Relaxed point defects in SnHfO4 (Pmmm)

Each is one defect in a periodic cell, named by the atoms that it adds and removes. Nearby atoms may have rearranged, and its site needn't be the most stable one. Unless it was free, the lattice is the bulk crystal's, which may come from another functional.

Hf in place of one O atom (Hf25O95Sn24, charge +3, atomic moments summing to 0.8 μB), loosely relaxed in r2SCAN:
144
Lattice="0 6.7919 -6.4199 0 6.7919 6.4199 20.3723 0 0" pbc="T T T"
O 0.178 5.377 -4.874
O 6.814 5.529 -4.835
O 13.606 5.45 -4.812
Sn 16.903 6.701 -4.791
Hf 10.217 6.803 -4.807
Sn 3.497 6.967 -4.825
O 13.612 8.086 -4.806
O 6.764 8.174 -4.789
O 0.003 8.214 -4.574
O 5.414 3.523 -3.26
O 18.34 6.666 -3.251
O 8.095 3.447 -3.186
Hf 10.202 3.411 -3.206
Sn 3.379 3.499 -3.239
O 19.035 3.466 -3.18
Sn 0.016 6.692 -3.216
O 15.686 6.718 -3.164
O 2.073 6.775 -3.239
O 4.706 6.778 -3.227
Hf 6.839 6.829 -3.209
O 8.875 6.806 -3.207
O 11.523 6.792 -3.202
Hf 13.579 6.765 -3.201
Sn 16.955 10.139 -3.222
O 1.316 10.226 -3.156
O 12.273 10.177 -3.207
O 14.924 10.161 -3.222
Sn 0.053 3.468 -1.651
O 3.383 8.869 -1.671
Sn 20.251 10.04 -1.657
O 17.016 1.99 -1.614
O 10.181 2.085 -1.61
O 3.362 2.193 -1.623
Hf 13.571 3.372 -1.6
Hf 6.767 3.456 -1.605
O 17.071 4.635 -1.562
O 10.187 4.728 -1.597
O 3.314 4.766 -1.613
O 13.597 5.448 -1.594
O 0.026 5.462 -1.57
O 6.754 5.528 -1.592
Sn 17.028 6.722 -1.599
Sn 3.384 6.802 -1.623
Hf 10.206 6.804 -1.595
O 20.367 8.04 -1.63
O 13.615 8.092 -1.609
O 6.769 8.17 -1.622
O 17.076 8.805 -1.627
O 10.176 8.88 -1.611
Hf 13.594 10.166 -1.609
Hf 6.857 10.25 -1.617
O 16.992 11.434 -1.595
O 10.191 11.521 -1.605
O 3.136 11.535 -1.391
O 11.519 -0.001 0
O 4.798 0.122 -0.002
Hf 6.881 0.078 -0.001
O 8.903 0.052 -0.001
Sn 19.953 0.804 0
O 19.147 2.998 0
O 1.313 3.339 0
O 14.913 3.35 0
Sn 16.943 3.29 0
O 8.066 3.426 -0.001
Hf 10.173 3.401 0
O 12.258 3.368 0
Sn 3.4 3.479 -0.001
O 5.425 3.462 -0.001
O 18.351 6.74 0
Sn 0.015 6.801 0
O 8.86 6.823 0
O 11.528 6.807 -0.001
Hf 13.611 6.777 0
O 15.716 6.757 0
O 2.065 6.859 -0.001
O 4.673 6.889 -0.001
Hf 6.808 6.864 -0.001
Sn 3.561 9.952 0
O 1.291 10.109 0
O 14.925 10.126 0
Sn 16.953 10.101 0
O 19.054 10.126 0
O 5.509 10.228 -0.001
O 8.126 10.222 -0.001
Hf 10.219 10.196 0
O 12.287 10.178 0
Hf 1.481 12.151 0.002
O 15.648 13.527 0
O 18.209 13.513 0.001
Hf 13.567 13.565 0
O 3.136 11.53 1.392
O 17.016 1.99 1.615
O 10.18 2.086 1.61
O 3.363 2.195 1.623
Hf 13.571 3.372 1.6
Hf 6.767 3.456 1.604
O 17.072 4.635 1.563
O 10.187 4.728 1.597
O 3.314 4.767 1.612
O 13.597 5.448 1.594
O 0.027 5.462 1.571
O 6.755 5.528 1.59
Sn 17.028 6.722 1.599
Sn 3.384 6.802 1.621
Hf 10.207 6.804 1.595
O 20.368 8.04 1.631
O 13.615 8.092 1.609
O 6.77 8.17 1.62
O 17.076 8.805 1.627
O 10.176 8.88 1.61
Hf 6.856 10.25 1.616
Hf 13.594 10.167 1.609
O 16.991 11.434 1.595
O 10.19 11.521 1.604
Sn 0.053 3.468 1.651
O 3.384 8.868 1.671
Sn 20.25 10.039 1.658
O 8.095 3.447 3.184
Hf 10.202 3.411 3.206
Sn 3.379 3.5 3.238
O 19.035 3.467 3.18
Sn 0.017 6.692 3.217
O 15.687 6.718 3.164
O 2.074 6.774 3.24
O 4.708 6.777 3.223
Hf 6.841 6.829 3.207
O 8.877 6.807 3.207
O 11.524 6.792 3.201
Hf 13.58 6.765 3.201
Sn 16.955 10.139 3.223
O 1.316 10.225 3.157
O 12.273 10.177 3.207
O 14.924 10.16 3.222
O 5.414 3.524 3.259
O 18.34 6.666 3.252
O 0.003 8.214 4.575
O 6.814 5.529 4.833
O 13.606 5.45 4.812
Sn 16.904 6.701 4.792
Hf 10.218 6.803 4.807
Sn 3.502 6.965 4.821
O 13.612 8.086 4.806
O 6.764 8.174 4.787
O 0.179 5.378 4.875

Hf in place of one O atom (Hf25O95Sn24, charge +1, atomic moments summing to 0.8 μB), loosely relaxed in r2SCAN:
144
Lattice="0 6.7919 -6.4199 0 6.7919 6.4199 20.3723 0 0" pbc="T T T"
O 0.23 5.323 -4.828
O 6.841 5.505 -4.834
O 13.605 5.466 -4.816
Hf 10.219 6.804 -4.81
Sn 16.972 6.759 -4.807
Sn 3.435 6.951 -4.847
O 13.599 8.106 -4.807
O 6.804 8.16 -4.78
O 20.132 8.241 -4.557
O 5.436 3.504 -3.254
O 8.109 3.434 -3.188
Hf 10.202 3.413 -3.206
O 12.275 3.402 -3.211
Sn 3.374 3.455 -3.25
O 19.014 3.54 -3.213
Sn 0.009 6.707 -3.229
O 4.696 6.735 -3.25
O 18.322 6.65 -3.224
O 2.045 6.804 -3.176
Hf 6.808 6.806 -3.214
O 8.875 6.8 -3.21
O 11.528 6.793 -3.199
Hf 13.597 6.783 -3.207
O 15.686 6.769 -3.195
O 1.312 10.14 -3.2
O 14.916 10.178 -3.213
Sn 16.959 10.183 -3.213
O 3.444 8.796 -1.676
Sn 20.275 10.054 -1.654
O 16.993 2.046 -1.623
O 10.197 2.087 -1.611
O 3.442 2.193 -1.631
Hf 6.761 3.434 -1.606
Hf 13.585 3.39 -1.599
Sn 20.365 3.459 -1.641
O 3.318 4.732 -1.613
O 10.19 4.729 -1.596
O 16.986 4.682 -1.578
O 0.04 5.465 -1.577
O 6.775 5.508 -1.594
O 13.603 5.467 -1.597
Sn 3.374 6.754 -1.623
Hf 10.196 6.804 -1.602
Sn 17.01 6.755 -1.603
O 20.314 8.046 -1.62
O 6.776 8.145 -1.623
O 13.601 8.108 -1.61
O 17.045 8.838 -1.623
O 10.187 8.88 -1.612
Hf 6.847 10.228 -1.616
Hf 13.598 10.183 -1.607
O 10.199 11.521 -1.603
O 16.956 11.481 -1.585
O 3.202 11.393 -1.416
O 11.535 0.003 0
Hf 13.597 0 0
O 18.276 0.025 -0.001
O 4.849 0.14 0.001
Hf 6.86 0.06 0
O 8.919 0.052 0
Sn 20.21 0.637 -0.001
O 1.291 3.26 -0.001
Sn 16.969 3.343 0
O 19.082 3.259 -0.001
Sn 3.386 3.444 0
O 8.08 3.415 0
Hf 10.174 3.4 0
O 12.263 3.392 0
O 14.913 3.363 0
O 5.438 3.46 0
O 18.324 6.743 -0.001
Sn 0.005 6.793 -0.001
O 2.064 6.847 0
O 4.686 6.825 0
Hf 6.794 6.839 0
O 8.861 6.821 0
O 11.521 6.809 0
Hf 13.602 6.795 0
O 15.691 6.8 0
Sn 3.554 9.881 0
O 1.295 10.081 0
O 14.921 10.142 0
Sn 16.966 10.146 0
O 19.045 10.147 -0.001
O 5.522 10.179 0
O 8.136 10.203 0
Hf 10.217 10.195 0
O 12.284 10.186 0
Hf 1.601 12.154 -0.001
O 15.671 13.577 0
O 3.202 11.396 1.416
O 16.993 2.046 1.622
O 10.197 2.088 1.611
O 3.439 2.191 1.63
Hf 6.761 3.434 1.606
Hf 13.585 3.39 1.599
Sn 20.365 3.459 1.64
O 3.318 4.731 1.613
O 10.189 4.729 1.596
O 16.986 4.682 1.577
O 0.039 5.465 1.576
O 6.775 5.508 1.594
O 13.603 5.466 1.597
Sn 3.374 6.754 1.623
Hf 10.196 6.804 1.602
Sn 17.01 6.755 1.602
O 20.313 8.046 1.619
O 6.775 8.145 1.623
O 13.601 8.108 1.61
O 17.045 8.838 1.622
O 10.187 8.88 1.612
Hf 6.847 10.229 1.616
Hf 13.598 10.183 1.607
O 10.199 11.52 1.603
O 16.956 11.481 1.584
O 3.444 8.797 1.675
Sn 20.276 10.054 1.653
O 8.109 3.435 3.189
Hf 10.202 3.413 3.206
O 12.275 3.402 3.211
Sn 3.374 3.454 3.249
O 19.014 3.54 3.212
Sn 0.009 6.707 3.227
O 18.322 6.65 3.224
O 2.044 6.805 3.173
Hf 6.807 6.806 3.215
O 8.875 6.8 3.21
O 11.527 6.793 3.2
Hf 13.597 6.783 3.206
O 15.686 6.769 3.194
O 1.313 10.141 3.199
O 14.916 10.178 3.213
Sn 16.959 10.183 3.212
O 5.436 3.503 3.254
O 4.694 6.736 3.25
O 20.132 8.241 4.556
O 0.23 5.323 4.826
O 6.84 5.505 4.834
O 13.605 5.466 4.816
Hf 10.218 6.804 4.811
Sn 16.972 6.759 4.807
Sn 3.432 6.953 4.847
O 13.599 8.106 4.807
O 6.803 8.16 4.78

Hf in place of one O atom (Hf25O95Sn24, charge +5, atomic moments summing to 0.6 μB), loosely relaxed in r2SCAN:
144
Lattice="0 6.7919 -6.4199 0 6.7919 6.4199 20.3723 0 0" pbc="T T T"
O 6.731 5.363 -4.817
O 13.588 5.488 -4.816
Sn 2.029 5.555 -4.817
O 0.014 5.654 -4.817
Hf 10.254 6.743 -4.817
Sn 16.948 6.898 -4.817
Hf 4.784 8.002 -4.816
O 13.587 8.125 -4.816
O 0.053 8.285 -4.817
O 1.414 3.762 -3.368
O 5.422 9.724 -3.429
O 8.058 3.398 -3.152
O 12.264 3.398 -3.208
O 14.919 3.437 -3.221
Sn 16.958 3.498 -3.21
O 19.076 3.517 -3.202
O 8.846 6.683 -3.222
O 2.017 6.766 -3.22
O 4.859 6.84 -3.214
O 11.505 6.755 -3.202
Hf 13.605 6.806 -3.208
O 15.675 6.856 -3.2
O 18.284 6.948 -3.216
O 8.108 10.011 -3.227
Hf 10.273 10.131 -3.21
Sn 20.268 7.101 -3.141
Hf 6.931 6.284 -3.018
O 3.538 4.706 -1.673
O 20.332 5.66 -1.651
Sn 3.4 6.784 -1.66
O 6.848 7.873 -1.677
O 3.306 8.86 -1.688
Hf 6.821 9.893 -1.653
O 10.157 2.024 -1.613
O 17.014 2.176 -1.616
Hf 6.82 3.102 -1.561
Hf 13.624 3.412 -1.606
Sn 20.356 3.614 -1.624
O 10.157 4.668 -1.595
O 17.024 4.816 -1.611
O 13.596 5.487 -1.602
Hf 10.244 6.743 -1.58
Sn 16.979 6.893 -1.591
O 13.575 8.127 -1.602
O 10.158 8.815 -1.601
O 17.013 8.968 -1.598
Hf 13.624 10.203 -1.607
Sn 20.356 10.406 -1.59
O 10.157 11.46 -1.619
O 17.024 11.608 -1.603
O 3.307 2.069 -1.525
O 0.123 8.329 -1.528
O 3.538 11.497 -1.539
O 6.686 5.202 -1.393
Hf 6.93 13.078 -0.196
Sn 20.268 0.31 -0.074
O 8.059 10.187 -0.061
O 4.859 0.049 0.001
Hf 13.606 0.014 -0.005
O 15.675 0.065 -0.014
O 18.284 0.156 0.002
O 8.108 3.218 0.014
Hf 10.273 3.339 -0.004
O 12.287 3.397 0.004
O 14.936 3.437 -0.01
Sn 3.305 3.526 -0.024
Sn 16.985 3.493 -0.005
O 19.073 3.488 -0.024
O 1.288 3.621 -0.028
O 8.83 6.715 -0.008
O 2.089 6.75 -0.041
O 4.695 6.848 -0.031
Hf 6.793 6.751 0.017
O 11.503 6.759 0.018
Hf 13.616 6.806 0.004
Sn 0.011 6.889 -0.004
O 15.692 6.87 0.016
O 18.341 6.927 -0.007
Sn 3.485 10.025 -0.031
O 5.506 9.979 -0.033
Hf 10.244 10.15 -0.006
O 12.264 10.189 -0.005
O 14.919 10.229 0.008
Sn 16.958 10.29 -0.005
O 19.075 10.309 -0.012
O 8.846 13.476 0.009
O 11.505 13.547 -0.012
O 2.017 13.558 0.006
O 5.422 2.933 0.215
O 1.413 10.554 0.154
O 10.203 2.015 1.603
O 3.124 2.212 1.603
O 17.011 2.176 1.603
Hf 13.646 3.41 1.603
Hf 6.964 3.503 1.603
Sn 20.318 3.567 1.603
O 10.091 4.656 1.603
O 3.532 4.758 1.603
O 17.039 4.81 1.603
O 6.684 5.414 1.603
O 13.608 5.484 1.604
O 0.005 5.601 1.603
Hf 10.188 6.743 1.603
Sn 3.369 6.785 1.604
Sn 17.023 6.888 1.603
O 6.824 8.032 1.604
O 13.572 8.13 1.604
O 0.134 8.192 1.603
O 3.321 8.808 1.604
O 10.094 8.828 1.603
O 17.071 8.978 1.603
Hf 6.849 10.059 1.603
Hf 13.602 10.204 1.603
Sn 20.236 10.172 1.603
O 3.706 11.361 1.603
O 10.145 11.459 1.603
O 17.037 11.611 1.603
O 12.287 3.398 3.202
O 14.936 3.437 3.216
Sn 3.305 3.526 3.23
Sn 16.985 3.493 3.211
O 19.073 3.488 3.23
O 1.287 3.621 3.234
Hf 6.793 6.749 3.189
O 8.83 6.714 3.214
O 2.089 6.751 3.248
O 4.695 6.848 3.238
O 11.503 6.758 3.188
Hf 13.616 6.806 3.203
Sn 0.011 6.889 3.209
O 15.692 6.87 3.19
O 18.341 6.927 3.213
Sn 3.485 10.026 3.237
O 5.506 9.98 3.24
Hf 10.244 10.151 3.212
O 6.686 5.202 4.601
O 0.123 8.329 4.733
O 13.596 5.487 4.809
Hf 10.244 6.743 4.787
Sn 16.979 6.893 4.797
O 13.575 8.127 4.809
O 20.332 5.66 4.857
Sn 3.4 6.784 4.867
O 6.848 7.874 4.882

Sn in place of one O atom (Hf24O95Sn25, charge +2), loosely relaxed in r2SCAN:
144
Lattice="0 6.7919 -6.4199 0 6.7919 6.4199 20.3723 0 0" pbc="T T T"
O 6.775 5.47 -4.814
O 13.596 5.455 -4.81
Hf 10.208 6.782 -4.809
Sn 16.877 6.754 -4.785
O 6.783 8.102 -4.81
O 13.579 8.092 -4.806
O 0.115 5.43 -4.736
Sn 3.551 6.799 -4.744
O 20.285 8.341 -4.505
O 1.357 3.466 -3.256
O 8.111 3.395 -3.199
Sn 16.973 3.39 -3.204
O 19.035 3.557 -3.208
O 18.307 6.746 -3.23
Sn 0.004 6.805 -3.203
O 2.094 6.793 -3.218
Hf 6.853 6.786 -3.199
O 8.885 6.779 -3.207
O 11.514 6.775 -3.205
Hf 13.566 6.772 -3.202
O 15.658 6.769 -3.161
Sn 3.408 10.181 -3.207
O 5.453 10.167 -3.206
Hf 10.204 10.18 -3.211
O 12.276 10.174 -3.203
O 14.926 10.165 -3.224
O 4.749 6.803 -3.141
Sn 0.069 3.555 -1.681
O 17.014 2.047 -1.607
O 3.335 2.055 -1.587
O 10.189 2.063 -1.608
Hf 6.79 3.39 -1.603
Hf 13.574 3.376 -1.606
O 3.362 4.704 -1.604
O 10.195 4.707 -1.602
O 17.035 4.691 -1.57
O 0.007 5.549 -1.569
O 6.79 5.464 -1.601
O 13.592 5.453 -1.596
Sn 3.38 6.782 -1.587
Hf 10.209 6.782 -1.593
Sn 17.018 6.775 -1.599
O 0.043 8.149 -1.595
O 6.817 8.108 -1.602
O 13.594 8.096 -1.605
O 3.346 8.866 -1.593
O 10.19 8.858 -1.605
O 17.056 8.856 -1.615
Hf 6.83 10.182 -1.612
Hf 13.605 10.171 -1.606
Sn 20.311 10.172 -1.643
O 3.437 11.509 -1.59
O 10.193 11.501 -1.607
O 16.944 11.488 -1.6
O 4.734 0.045 -0.001
Sn 19.792 1.02 0
O 19.122 3.119 0
O 1.3 3.394 0
Sn 3.403 3.403 0
O 5.445 3.384 -0.001
O 8.097 3.376 0
Hf 10.187 3.385 0
O 12.263 3.369 -0.001
O 14.902 3.363 0
Sn 16.93 3.362 0
O 2.058 6.802 0
O 4.7 6.795 0
Hf 6.809 6.788 0
O 8.873 6.777 0
O 11.529 6.785 0
Hf 13.61 6.78 0
O 15.703 6.789 0
O 18.338 6.797 0
Sn 0.006 6.878 0
Sn 3.492 10.144 0
O 14.929 10.141 0
O 5.503 10.159 -0.001
O 8.125 10.199 0
Hf 10.217 10.18 0
O 12.288 10.181 0
Sn 16.974 10.167 0
O 19.073 10.197 0
O 1.333 10.472 0
Sn 1.259 12.685 0
Hf 6.857 13.581 0
O 8.881 13.578 0
O 11.498 13.567 -0.001
Hf 13.549 13.569 0
O 15.601 13.578 0
O 18.122 13.556 0
O 17.014 2.047 1.607
O 3.336 2.055 1.588
O 10.189 2.063 1.608
Hf 6.79 3.39 1.602
Hf 13.573 3.376 1.606
O 3.362 4.705 1.604
O 10.195 4.707 1.602
O 17.035 4.691 1.57
O 0.008 5.549 1.569
O 6.79 5.464 1.6
O 13.592 5.453 1.596
Sn 3.38 6.782 1.587
Hf 10.209 6.782 1.592
Sn 17.018 6.775 1.599
O 0.043 8.148 1.595
O 6.817 8.108 1.601
O 13.594 8.096 1.605
O 3.346 8.866 1.593
O 10.19 8.858 1.605
O 17.056 8.856 1.615
Hf 6.83 10.182 1.611
Hf 13.605 10.171 1.605
Sn 20.311 10.172 1.643
O 3.44 11.507 1.591
O 10.193 11.501 1.606
O 16.946 11.488 1.6
Sn 0.068 3.555 1.681
O 4.75 6.803 3.14
O 8.111 3.394 3.197
Sn 16.972 3.391 3.203
O 19.034 3.559 3.209
O 18.307 6.746 3.231
Sn 0.005 6.805 3.203
O 2.095 6.793 3.219
Hf 6.854 6.786 3.198
O 8.885 6.778 3.206
O 11.514 6.775 3.205
Hf 13.567 6.773 3.201
O 15.658 6.769 3.161
Sn 3.408 10.181 3.207
O 5.453 10.165 3.206
Hf 10.204 10.18 3.21
O 12.276 10.174 3.203
O 14.926 10.165 3.224
O 1.357 3.465 3.256
O 20.288 8.34 4.505
O 0.116 5.429 4.735
Sn 3.553 6.8 4.743
O 6.775 5.47 4.813
O 13.596 5.455 4.809
Hf 10.208 6.782 4.808
Sn 16.876 6.754 4.786
O 6.784 8.102 4.809
O 13.579 8.092 4.806

Sn in place of one O atom (Hf24O95Sn25, charge +4), loosely relaxed in r2SCAN:
144
Lattice="0 6.7919 -6.4199 0 6.7919 6.4199 20.3723 0 0" pbc="T T T"
O 20.327 8.244 -4.875
O 13.658 5.388 -4.794
O 0.051 5.457 -4.808
O 6.756 5.488 -4.816
Sn 16.862 6.599 -4.791
Hf 10.199 6.77 -4.808
O 13.581 8.026 -4.827
O 6.744 8.116 -4.812
Sn 3.559 6.886 -4.715
O 18.313 6.747 -3.275
O 2.072 6.874 -3.255
Sn 20.37 6.859 -3.278
O 14.976 10.025 -3.266
Sn 3.422 3.447 -3.228
O 5.449 3.419 -3.227
O 8.115 3.395 -3.197
O 19.075 3.43 -3.156
Hf 13.555 6.725 -3.201
Hf 6.856 6.8 -3.196
O 8.884 6.777 -3.207
O 11.52 6.754 -3.209
O 15.677 6.781 -3.183
O 12.297 10.125 -3.183
Sn 17.009 10.073 -3.234
Hf 10.203 10.165 -3.207
O 4.739 6.835 -3.121
O 1.354 10.209 -3.146
Sn 0.156 3.572 -1.668
O 3.33 2.12 -1.588
O 10.2 2.05 -1.607
Hf 13.534 3.308 -1.615
Hf 6.792 3.407 -1.607
O 10.212 4.693 -1.608
O 17.001 4.669 -1.644
O 3.326 4.758 -1.627
O 13.62 5.386 -1.613
O 6.785 5.478 -1.603
O 0.038 5.571 -1.641
Sn 17.025 6.748 -1.614
Sn 3.366 6.834 -1.586
Hf 10.205 6.769 -1.59
O 13.623 8.032 -1.593
O 0.001 8.138 -1.624
O 6.812 8.124 -1.599
O 10.202 8.845 -1.6
O 17.102 8.791 -1.624
O 3.345 8.919 -1.593
Hf 13.632 10.103 -1.605
Hf 6.844 10.196 -1.607
Sn 20.299 10.163 -1.637
O 16.969 11.373 -1.625
O 10.205 11.489 -1.609
O 3.344 11.596 -1.559
O 17.269 1.97 -1.415
Hf 6.846 0.01 0
O 4.652 0.072 0
Sn 19.019 1.442 0
O 12.26 3.333 0
O 14.875 3.302 0
O 5.447 3.428 0
O 8.091 3.378 0
Hf 10.173 3.376 0
O 1.343 3.505 -0.001
Sn 3.428 3.474 0
Sn 16.824 3.532 0
O 19.107 3.467 0
O 11.539 6.749 0
Hf 13.603 6.701 0
O 15.729 6.697 0
O 18.34 6.706 0
Sn 0.003 6.842 0
O 4.68 6.82 0
Hf 6.801 6.799 0
O 8.873 6.767 0
O 2.043 6.856 0
O 12.326 10.148 0
O 14.962 10.07 0
Sn 16.983 10.082 0
Sn 3.504 10.183 0
O 5.502 10.201 0
O 8.136 10.21 0
Hf 10.232 10.17 0
O 19.063 10.153 0
O 1.316 10.476 0
Sn 1.232 12.654 0
O 18.212 13.268 0
O 11.503 13.515 0
Hf 13.533 13.489 0
O 15.632 13.502 0
O 17.269 1.97 1.415
O 3.329 2.12 1.588
O 10.2 2.05 1.606
Hf 13.534 3.308 1.615
Hf 6.792 3.407 1.607
O 10.212 4.693 1.607
O 17.001 4.669 1.644
O 3.326 4.758 1.626
O 13.62 5.386 1.613
O 6.785 5.478 1.603
O 0.038 5.571 1.64
Sn 17.025 6.748 1.614
Sn 3.366 6.834 1.586
Hf 10.205 6.769 1.59
O 13.623 8.032 1.593
O 0.001 8.138 1.623
O 6.812 8.124 1.599
O 10.202 8.845 1.6
O 17.102 8.791 1.624
O 3.344 8.919 1.593
Hf 13.632 10.103 1.605
Hf 6.844 10.196 1.606
Sn 20.299 10.163 1.636
O 16.969 11.373 1.625
O 10.205 11.489 1.608
O 3.344 11.596 1.559
Sn 0.156 3.572 1.667
O 4.739 6.835 3.121
O 1.354 10.209 3.145
Sn 3.422 3.447 3.228
O 5.449 3.42 3.226
O 8.115 3.395 3.196
O 19.075 3.43 3.155
Hf 13.555 6.725 3.201
Hf 6.856 6.8 3.196
O 8.884 6.777 3.207
O 11.52 6.754 3.209
O 15.677 6.781 3.182
O 12.296 10.125 3.183
Sn 17.009 10.073 3.234
Hf 10.203 10.164 3.207
O 18.313 6.747 3.274
O 2.072 6.873 3.255
Sn 20.37 6.858 3.278
O 14.976 10.025 3.266
Sn 3.559 6.885 4.715
O 13.658 5.388 4.794
O 0.051 5.457 4.808
O 6.756 5.488 4.816
Sn 16.862 6.599 4.791
Hf 10.199 6.77 4.807
O 13.581 8.026 4.827
O 6.744 8.116 4.811
O 20.328 8.244 4.875
O 8.865 6.791 6.419

Sn in place of one O atom (Hf24O95Sn25, charge +1, atomic moments summing to 0.8 μB), loosely relaxed in r2SCAN:
144
Lattice="0 6.7919 -6.4199 0 6.7919 6.4199 20.3723 0 0" pbc="T T T"
O 6.79 5.46 -4.811
O 13.597 5.458 -4.81
Sn 3.49 6.785 -4.75
Hf 10.189 6.782 -4.812
Sn 16.881 6.758 -4.785
O 6.805 8.098 -4.809
O 13.581 8.095 -4.806
O 0.096 5.449 -4.74
O 20.251 8.349 -4.497
O 1.357 3.471 -3.255
O 8.126 3.39 -3.2
Sn 16.978 3.396 -3.203
O 19.03 3.573 -3.214
Sn 0.001 6.81 -3.195
O 2.066 6.79 -3.159
O 4.732 6.795 -3.161
Hf 6.827 6.781 -3.203
O 8.877 6.775 -3.204
O 11.512 6.776 -3.209
Hf 13.563 6.775 -3.203
O 15.655 6.772 -3.163
O 18.297 6.75 -3.229
O 5.477 10.147 -3.211
Sn 3.42 10.165 -3.205
Hf 10.207 10.18 -3.21
O 12.285 10.177 -3.204
O 14.932 10.171 -3.223
Sn 0.066 3.562 -1.684
O 3.349 2.075 -1.595
O 10.2 2.063 -1.608
O 17.004 2.05 -1.61
Hf 6.796 3.382 -1.603
Hf 13.582 3.379 -1.607
O 3.378 4.699 -1.605
O 10.206 4.707 -1.603
O 17.031 4.696 -1.568
O 6.794 5.458 -1.602
O 13.592 5.456 -1.597
O 20.342 5.551 -1.559
Sn 3.378 6.769 -1.584
Hf 10.202 6.782 -1.596
Sn 17.014 6.781 -1.598
O 6.821 8.1 -1.602
O 13.593 8.1 -1.606
O 0.019 8.168 -1.59
O 3.353 8.842 -1.591
O 10.201 8.856 -1.605
O 17.045 8.862 -1.617
Hf 6.83 10.176 -1.612
Hf 13.611 10.175 -1.605
Sn 20.317 10.196 -1.639
O 3.496 11.455 -1.601
O 10.201 11.5 -1.606
O 16.941 11.494 -1.597
O 4.744 0.045 0
Sn 19.82 1.005 0
O 19.115 3.108 0
O 1.294 3.386 0
Sn 3.411 3.4 0
O 5.463 3.378 0
O 8.114 3.377 0
Hf 10.193 3.384 0
O 12.274 3.373 0
O 14.91 3.366 0
Sn 16.938 3.363 0
O 2.052 6.787 0
O 4.708 6.781 0
Hf 6.803 6.781 0
O 8.875 6.773 0
O 11.528 6.786 0
Hf 13.606 6.783 0
O 15.696 6.792 0
O 18.329 6.809 0
Sn 0.005 6.893 0
Sn 3.501 10.123 0
O 5.518 10.134 0
O 14.933 10.145 0
O 8.136 10.189 0
Hf 10.216 10.179 0
O 12.294 10.184 0
Sn 16.979 10.169 0
O 19.068 10.212 0
O 1.341 10.494 0
Sn 1.292 12.744 0
Hf 6.817 13.575 0
O 8.872 13.575 0
O 11.497 13.567 0
Hf 13.55 13.571 0
O 15.606 13.578 0
O 18.133 13.576 0
O 3.349 2.075 1.595
O 10.2 2.063 1.608
O 17.005 2.05 1.61
Hf 6.796 3.382 1.603
Hf 13.582 3.379 1.606
O 3.378 4.699 1.604
O 10.206 4.707 1.602
O 17.031 4.696 1.568
O 6.794 5.458 1.601
O 13.592 5.456 1.597
O 20.342 5.551 1.559
Sn 3.378 6.769 1.584
Hf 10.202 6.782 1.595
Sn 17.014 6.781 1.598
O 6.821 8.1 1.602
O 13.593 8.1 1.606
O 0.019 8.168 1.59
O 3.353 8.842 1.59
O 10.201 8.856 1.605
O 17.045 8.862 1.616
Hf 6.83 10.176 1.612
Hf 13.611 10.175 1.605
Sn 20.317 10.196 1.639
O 3.496 11.455 1.601
O 10.201 11.5 1.606
O 16.941 11.493 1.597
Sn 0.066 3.562 1.684
O 8.126 3.39 3.199
Sn 16.978 3.396 3.203
O 19.03 3.574 3.213
Sn 0.001 6.811 3.194
O 2.066 6.79 3.159
O 4.732 6.795 3.161
Hf 6.827 6.781 3.203
O 8.877 6.775 3.204
O 11.512 6.776 3.209
Hf 13.563 6.775 3.203
O 15.655 6.772 3.162
O 18.297 6.751 3.228
O 5.477 10.147 3.211
Sn 3.42 10.165 3.205
Hf 10.207 10.18 3.21
O 12.285 10.177 3.203
O 14.932 10.171 3.222
O 1.357 3.471 3.255
O 20.251 8.349 4.497
O 0.096 5.449 4.74
Sn 3.49 6.785 4.75
O 6.79 5.46 4.811
O 13.597 5.458 4.81
Hf 10.189 6.782 4.812
Sn 16.881 6.758 4.785
O 6.806 8.098 4.808
O 13.581 8.095 4.806
